Relaxed point defects in Co8Ni3 (C2/m)

Each is one defect in a periodic cell, named by the atoms that it adds and removes. Nearby atoms may have rearranged, and its site needn't be the most stable one. Unless it was free, the lattice is the bulk crystal's, which may come from another functional.

One interstitial O atom (Co48Ni18O, net moment 100.9 μB), relaxed in r2SCAN with the lattice free:
67
Lattice="7.7888 3.5527 -0.0416 -3.8861 8.8634 0.0135 -10.2156 3.5327 8.6685" pbc="T T T"
Co 5.438 3.563 0.743
Co 1.579 5.306 0.74
Co 5.435 6.93 0.738
Co 1.563 1.762 0.774
O -2.29 5.318 0.825
Co -2.342 7.259 0.781
Co 1.551 8.88 0.769
Co 3.091 3.537 1.543
Co 3.055 7.068 1.54
Co 3.056 10.681 1.537
Co -0.792 1.759 1.579
Co -0.778 8.881 1.572
Co -0.569 5.311 1.682
Co 4.631 5.317 2.324
Co 0.753 10.656 2.345
Co 0.765 3.502 2.355
Co 0.764 7.126 2.352
Co -3.135 8.863 2.37
Co -3.222 5.319 2.524
Ni 2.283 5.307 3.12
Ni 2.287 8.884 3.119
Ni -1.583 10.626 3.148
Ni -1.586 3.516 3.171
Ni -1.575 7.114 3.173
Ni -5.49 8.87 3.163
Co -3.948 3.527 3.922
Co -3.935 7.108 3.926
Co -0.028 8.874 3.917
Co -3.923 10.624 3.94
Co -0.046 12.401 3.912
Co -0.027 5.32 3.957
Co -2.369 5.32 4.72
Co -6.29 7.091 4.722
Co 1.507 7.102 4.682
Co -2.388 8.86 4.7
Co -6.299 10.623 4.709
Co -2.389 12.399 4.707
Ni -4.721 5.321 5.471
Ni -0.821 7.102 5.476
Ni -4.732 8.859 5.482
Ni -8.633 10.62 5.5
Ni -0.838 10.629 5.465
Ni -4.729 12.398 5.478
Co -7.053 5.322 6.281
Co -3.172 7.091 6.25
Co -7.07 8.843 6.276
Co -10.951 10.636 6.326
Co -3.174 10.618 6.269
Co -7.069 12.404 6.26
Co -5.532 10.605 7.028
Co -5.516 14.206 7.038
Co -9.398 5.304 7.082
Co -5.508 7.083 7.056
Co -9.387 8.842 7.086
Co -9.393 12.412 7.075
Co -3.897 12.399 7.699
Co -3.967 8.854 7.822
Co -7.864 10.622 7.842
Co -7.861 14.195 7.84
Co -7.857 7.064 7.854
Co -11.738 12.409 7.869
Ni -6.309 5.316 8.639
Ni -2.435 7.108 8.61
Ni -6.324 8.836 8.619
Ni -6.419 12.407 8.579
Ni -10.182 7.042 8.655
Ni -10.176 10.646 8.654
